Relaxed point defects in C3GeSi2 (Cmc21)

Each is one defect in a periodic cell, named by the atoms that it adds and removes. Nearby atoms may have rearranged, and its site needn't be the most stable one. Unless it was free, the lattice is the bulk crystal's, which may come from another functional.

One interstitial H atom (C48Ge16HSi32, charge +1), loosely relaxed in r2SCAN:
97
Lattice="0 10.8141 0 -9.3691 5.4071 0 0 5.4071 10.2677" pbc="T T T"
C -0.025 0.96 0.029
C -4.687 3.678 0.047
C -0.004 6.381 0.045
C -4.692 9.082 0.053
Si -7.83 7.197 0.521
Si -1.59 1.81 0.602
Si -6.265 4.507 0.614
Si -3.11 4.511 0.615
Ge -0.009 4.488 0.624
Ge -4.683 7.182 0.619
Si -1.582 7.215 0.614
Si -6.269 9.925 0.612
Si -3.112 9.918 0.616
Ge -0.006 9.881 0.611
Si -7.795 12.621 0.616
Ge -4.688 12.595 0.623
H -6.768 7.778 2.106
C -3.059 4.54 2.512
C -1.623 7.25 2.51
C -7.684 7.277 2.493
C -6.319 9.945 2.52
C -3.06 9.945 2.513
C -7.742 12.647 2.513
C -1.61 12.656 2.503
C -6.306 15.335 2.514
C -0.015 4.442 2.614
C -4.687 7.123 2.62
C -4.677 12.539 2.609
C -9.355 15.25 2.602
Si -1.584 3.605 3.189
Si -6.214 6.229 3.237
Si -3.098 6.299 3.187
Ge -0.003 6.339 3.198
Ge -4.68 9.03 3.207
Si -1.583 9.003 3.185
Si -7.823 9.076 3.234
Si -6.256 11.711 3.187
Si -3.106 11.7 3.186
Ge -0.048 11.704 3.204
Si -7.784 14.397 3.189
Ge -4.674 14.427 3.199
C -3.058 6.274 5.08
C -7.747 8.983 5.097
C -1.623 8.981 5.077
C -6.307 11.68 5.081
C -3.055 11.681 5.078
C -7.741 14.382 5.081
C -1.627 14.387 5.08
C -6.305 17.08 5.1
C -0.001 6.384 5.182
C -4.684 9.087 5.186
C -4.683 14.493 5.182
C -9.355 17.205 5.165
Si -1.581 12.631 5.749
Ge -0.009 4.491 5.771
Ge -4.676 7.191 5.771
Si -1.58 7.22 5.75
Si -6.258 9.926 5.76
Si -3.104 9.922 5.754
Si -7.79 12.621 5.752
Ge -4.682 12.597 5.763
Ge -9.365 15.295 5.76
Si -6.261 15.316 5.765
Si -3.108 15.329 5.755
Si -7.783 18.034 5.759
C -1.631 7.244 7.644
C -6.31 9.944 7.649
C -3.06 9.945 7.647
C -7.746 12.648 7.648
C -1.623 12.646 7.642
C -3.061 15.351 7.649
C -7.744 18.056 7.646
C -0.003 4.425 7.749
C -0.002 9.839 7.742
C -4.684 12.538 7.748
C -6.31 15.349 7.653
C -4.686 7.132 7.751
Si -3.109 6.296 8.318
Ge -0.01 6.322 8.307
Si -7.791 9.001 8.317
Ge -4.685 9.028 8.328
Si -1.581 9.003 8.314
Si -6.262 11.701 8.31
Si -3.106 11.703 8.314
Ge 0 11.733 8.326
Si -7.794 14.411 8.31
Ge -4.685 14.433 8.33
Si -1.582 14.406 8.317
Si -6.263 17.111 8.318
C -1.628 8.976 10.211
C -6.32 11.674 10.21
C -3.062 11.677 10.212
C -7.756 14.38 10.211
C -1.633 14.379 10.213
C -6.316 17.086 10.214
C -3.066 17.084 10.214
C -7.746 19.787 10.213

One interstitial H atom (C96Ge32HSi64, charge -1), relaxed in r2SCAN:
193
Lattice="-9.3691 0 10.2677 9.3691 0 10.2677 -9.3691 10.8141 0" pbc="T T T"
Si -1.552 1.808 0.615
C -1.63 1.838 2.514
C -3.061 4.542 2.511
C -7.743 7.245 2.511
C -4.685 7.135 2.611
C -9.37 9.836 2.617
Si -3.105 0.893 3.181
Ge -0.012 0.914 3.209
Ge -4.684 3.623 3.193
Si -1.577 3.593 3.18
Si -6.262 6.3 3.181
Si -3.106 6.3 3.179
Si -7.791 9.004 3.181
C -3.058 0.865 5.077
C 3.06 0.861 5.088
C -1.623 3.566 5.078
C -6.309 6.272 5.076
C -3.057 6.274 5.075
C -10.995 8.975 5.079
C -7.742 8.974 5.081
C -0.005 0.968 5.197
C -4.682 3.678 5.177
C -9.368 6.383 5.173
C -4.683 9.083 5.18
Si -6.262 4.515 5.749
Si -3.101 4.516 5.745
Si -10.948 7.217 5.746
Si -1.575 7.219 5.748
Si -12.476 9.922 5.749
Ge -4.683 1.781 5.759
Si -1.579 1.809 5.756
Si 1.577 1.808 5.755
Ge -0.001 4.486 5.766
Si -7.789 7.215 5.751
Ge -4.684 7.188 5.764
Ge -9.37 9.891 5.766
Si -6.261 9.919 5.753
C -7.741 1.84 7.638
C -6.31 4.539 7.637
C -3.049 4.546 7.633
C -10.996 7.245 7.643
C -7.74 7.24 7.648
C -1.621 7.249 7.645
C -12.426 9.949 7.644
C -6.307 9.944 7.649
C -3.057 9.947 7.649
C -4.681 1.727 7.737
C -1.624 1.838 7.65
C 1.628 1.836 7.653
C -9.384 4.438 7.722
C -4.685 7.132 7.75
C 4.687 1.727 7.751
C 0.003 4.433 7.751
C -9.367 9.836 7.752
Si -6.26 0.886 8.307
Si -3.106 0.893 8.328
Ge 0.001 0.918 8.332
Si 3.11 0.887 8.32
Si 6.269 0.891 8.32
Si -7.809 3.605 8.298
Ge -4.677 3.626 8.313
Si -1.576 3.596 8.317
Si 1.58 3.594 8.321
Si -12.476 6.299 8.316
Ge -9.37 6.326 8.324
Si -6.261 6.284 8.337
Si -3.102 6.299 8.315
Ge 0.001 6.328 8.33
Ge -14.052 9.032 8.326
Si -10.947 9.001 8.318
Si -7.788 8.996 8.32
Ge -4.681 9.025 8.332
Si -1.572 9.007 8.321
C -6.295 0.827 10.177
C -3.053 0.862 10.213
C 3.064 0.861 10.216
C 6.32 0.863 10.216
C -11.006 3.568 10.21
C -7.814 3.61 10.154
C -1.613 3.567 10.212
C 1.63 3.566 10.217
C -6.306 6.228 10.228
C -12.427 6.271 10.213
C -3.049 6.279 10.21
C 3.06 6.271 10.215
C -10.994 8.976 10.213
C -7.737 8.965 10.215
C -1.615 8.982 10.216
C -9.325 0.998 10.335
C 0.006 0.97 10.317
C -4.636 3.69 10.27
C 4.683 3.676 10.316
C -9.374 6.39 10.311
C 0.002 6.379 10.315
C -14.047 9.078 10.312
C -4.681 9.076 10.317
Ge -4.72 1.81 10.9
Si -1.582 1.804 10.879
Si 1.582 1.807 10.885
Ge 4.692 1.78 10.894
Si -7.673 1.893 10.927
Si -6.271 4.379 10.919
Si -12.476 4.512 10.881
Ge -9.384 4.496 10.882
Si -3.097 4.518 10.87
Ge 0.003 4.484 10.894
Si 3.108 4.514 10.884
Ge -14.051 7.19 10.892
Si -10.946 7.221 10.881
Si -7.776 7.194 10.881
Ge -4.698 7.166 10.89
Si -1.575 7.225 10.882
Si 1.577 7.22 10.882
Si -15.628 9.92 10.873
Si -12.474 9.931 10.88
Ge -9.364 9.887 10.892
Si -6.259 9.914 10.884
Si -3.102 9.917 10.883
Ge 0.014 9.92 10.895
H -6.298 2.733 11.524
C -7.773 1.825 12.824
C -1.623 1.836 12.779
C 1.627 1.837 12.78
C -3.059 4.542 12.774
C 3.059 4.541 12.78
C -6.317 4.56 12.814
C -10.994 7.246 12.779
C -7.746 7.246 12.781
C -1.625 7.246 12.778
C -15.679 9.947 12.777
C -12.427 9.947 12.781
C -6.309 9.947 12.781
C -3.058 9.95 12.78
C -4.674 1.72 12.894
C 4.684 1.728 12.88
C -9.373 4.433 12.877
C 0.001 4.431 12.881
C -4.684 7.136 12.882
C -9.369 9.84 12.879
Si 3.108 0.89 13.449
Si -1.583 3.594 13.445
Si -3.107 6.297 13.445
Si -10.947 9.002 13.449
Si -7.794 9 13.447
Si -1.576 9.002 13.448
Si -6.266 0.893 13.455
Si -3.103 0.89 13.455
Ge -0.001 0.92 13.458
Si -7.796 3.593 13.465
Ge -4.69 3.621 13.46
Si 1.579 3.595 13.45
Ge -9.368 6.325 13.458
Si -6.264 6.306 13.459
Ge 0 6.329 13.457
Ge -14.055 9.032 13.458
Ge -4.681 9.027 13.456
C 3.06 0.863 15.343
C -1.63 3.565 15.341
C 1.625 3.569 15.344
C -3.059 6.27 15.344
C -10.992 8.976 15.347
C -7.746 8.975 15.344
C -3.054 0.862 15.354
C 0.001 0.974 15.444
C -7.749 3.569 15.362
C -6.309 6.275 15.358
C -9.368 6.379 15.448
C -4.682 9.083 15.443
C -4.685 3.675 15.452
Ge -4.683 1.781 16.031
Si -1.575 1.809 16.022
Si 1.578 1.809 16.017
Si -6.263 4.514 16.02
Si -3.109 4.512 16.016
Ge -0.008 4.489 16.017
Si -7.791 7.219 16.019
Ge -4.683 7.19 16.029
Si -12.473 9.92 16.02
Ge -9.367 9.897 16.032
Si -6.261 9.917 16.011
C -1.62 1.837 17.917
C -6.309 4.541 17.918
C -3.063 4.542 17.913
C -7.744 7.245 17.915
C -6.308 9.942 17.9
C -4.684 7.136 18.015
C -9.366 9.846 18.017
Ge 0.014 0.929 18.623
Ge -4.685 3.622 18.597
Si -1.581 3.595 18.582
Si -6.262 6.299 18.586
Si -7.789 9.004 18.585
C -7.743 8.971 20.48

One interstitial H atom (C96Ge32HSi64, atomic moments summing to 0.6 μB), relaxed in r2SCAN:
193
Lattice="-9.3691 0 10.2677 9.3691 0 10.2677 -9.3691 10.8141 0" pbc="T T T"
Si -1.577 1.809 0.615
C -1.627 1.84 2.512
C -3.06 4.543 2.512
C -7.744 7.246 2.512
C -4.684 7.136 2.612
C -9.369 9.837 2.612
Si -3.107 0.893 3.182
Ge -0.013 0.912 3.197
Ge -4.685 3.624 3.191
Si -1.58 3.598 3.184
Si -6.262 6.301 3.182
Si -3.107 6.3 3.183
Si -7.791 9.002 3.184
C -3.059 0.863 5.078
C 3.06 0.863 5.087
C -1.623 3.567 5.08
C -6.308 6.272 5.078
C -3.059 6.271 5.079
C -10.994 8.974 5.079
C -7.744 8.974 5.081
C -0.002 0.972 5.183
C -4.685 3.678 5.177
C -9.37 6.382 5.177
C -4.685 9.085 5.18
Si -6.263 4.514 5.746
Si -3.105 4.513 5.748
Si -10.948 7.216 5.75
Si -7.791 7.215 5.75
Si -12.476 9.919 5.749
Ge -4.684 1.783 5.757
Si -1.58 1.81 5.752
Si 1.577 1.809 5.754
Ge -0.002 4.488 5.766
Ge -4.683 7.19 5.761
Si -1.578 7.216 5.751
Ge -9.37 9.892 5.762
Si -6.263 9.918 5.754
C -7.743 1.839 7.643
C -1.625 1.84 7.647
C 1.625 1.839 7.649
C -6.311 4.544 7.641
C -3.058 4.543 7.642
C -10.995 7.247 7.647
C -7.744 7.246 7.646
C -1.625 7.247 7.647
C -12.429 9.949 7.645
C -6.31 9.95 7.649
C -3.059 9.949 7.648
C -4.683 1.729 7.742
C 4.685 1.729 7.748
C -9.373 4.435 7.737
C -0.001 4.433 7.75
C -4.684 7.136 7.747
C -9.369 9.839 7.748
Si -6.262 0.891 8.31
Si -3.106 0.892 8.317
Ge -0.001 0.92 8.328
Si 3.107 0.893 8.319
Si 6.264 0.892 8.318
Si -7.795 3.6 8.305
Ge -4.685 3.625 8.317
Si -1.579 3.598 8.319
Si 1.578 3.597 8.319
Si -12.475 6.3 8.318
Ge -9.37 6.327 8.325
Si -6.263 6.299 8.318
Si -3.106 6.3 8.318
Ge -0.001 6.327 8.328
Ge -14.054 9.032 8.326
Si -10.948 9.004 8.318
Si -7.791 9.003 8.318
Ge -4.684 9.03 8.328
Si -1.576 9.004 8.318
C -6.308 0.851 10.199
C -3.054 0.859 10.211
C 3.062 0.864 10.215
C 6.31 0.862 10.214
C -10.997 3.567 10.214
C -7.767 3.581 10.192
C -1.622 3.567 10.215
C 1.625 3.566 10.215
C -12.429 6.269 10.215
C -6.309 6.27 10.215
C -3.057 6.272 10.214
C 3.06 6.271 10.214
C -10.994 8.974 10.214
C -7.744 8.974 10.215
C -1.622 8.975 10.215
C -9.367 0.976 10.314
C 0.001 0.974 10.313
C -4.673 3.686 10.295
C 4.683 3.677 10.313
C -9.372 6.384 10.312
C 0 6.38 10.314
C -14.054 9.083 10.313
C -4.684 9.084 10.314
Si -7.777 1.819 10.88
Ge -4.686 1.786 10.891
Si -1.578 1.808 10.883
Si 1.579 1.808 10.884
Ge 4.687 1.783 10.894
Si -12.477 4.511 10.884
Ge -9.377 4.492 10.892
Si -6.265 4.498 10.883
Si -3.103 4.514 10.881
Ge 0.001 4.486 10.894
Si 3.105 4.513 10.884
Ge -14.053 7.189 10.893
Si -10.949 7.218 10.884
Si -7.79 7.215 10.883
Ge -4.685 7.188 10.893
Si -1.577 7.218 10.884
Si 1.578 7.215 10.884
Si -15.632 9.918 10.881
Si -12.476 9.92 10.884
Ge -9.369 9.893 10.893
Si -6.262 9.919 10.884
Si -3.105 9.918 10.884
Ge 0.003 9.897 10.893
H -6.335 2.729 11.695
C -7.749 1.838 12.794
C -1.624 1.839 12.78
C 1.626 1.839 12.78
C -3.059 4.543 12.78
C 3.059 4.543 12.78
C -6.313 4.551 12.793
C -10.995 7.247 12.781
C -7.746 7.247 12.781
C -1.625 7.246 12.78
C -15.68 9.949 12.78
C -12.429 9.947 12.781
C -6.311 9.95 12.78
C -3.059 9.95 12.78
C -4.678 1.724 12.89
C 4.685 1.73 12.88
C -9.371 4.434 12.881
C 0 4.433 12.88
C -4.683 7.138 12.88
C -9.37 9.84 12.879
Si 3.107 0.893 13.45
Si 1.578 3.597 13.45
Si -6.26 0.887 13.462
Si -3.1 0.889 13.454
Ge 0 0.92 13.459
Si -7.799 3.603 13.467
Ge -4.68 3.625 13.469
Si -1.578 3.596 13.45
Ge -9.371 6.329 13.461
Si -6.262 6.312 13.456
Si -3.106 6.3 13.451
Ge 0 6.327 13.459
Ge -14.054 9.029 13.461
Si -10.947 9.004 13.451
Si -7.793 9.005 13.45
Ge -4.685 9.032 13.458
Si -1.579 9.003 13.451
C 3.06 0.863 15.346
C -1.627 3.566 15.347
C 1.624 3.567 15.346
C -3.06 6.269 15.348
C -10.993 8.974 15.347
C -7.746 8.974 15.346
C -3.058 0.862 15.35
C 0 0.974 15.444
C -7.747 3.569 15.357
C -6.308 6.275 15.351
C -9.369 6.381 15.447
C -4.685 9.085 15.444
C -4.685 3.679 15.452
Ge -4.682 1.783 16.031
Si -1.577 1.809 16.019
Si 1.578 1.808 16.015
Si -6.263 4.516 16.022
Si -3.106 4.513 16.021
Ge -0.003 4.488 16.022
Si -7.792 7.218 16.02
Ge -4.682 7.193 16.031
Si -12.475 9.918 16.019
Ge -9.369 9.895 16.028
Si -6.264 9.918 16.015
C -1.624 1.84 17.915
C -6.311 4.544 17.917
C -3.06 4.542 17.917
C -7.745 7.246 17.916
C -6.31 9.948 17.909
C -4.683 7.137 18.016
C -9.368 9.841 18.015
Ge 0.003 0.921 18.597
Ge -4.686 3.624 18.595
Si -1.577 3.598 18.585
Si -6.262 6.302 18.586
Si -7.79 9.005 18.585
C -7.744 8.971 20.482
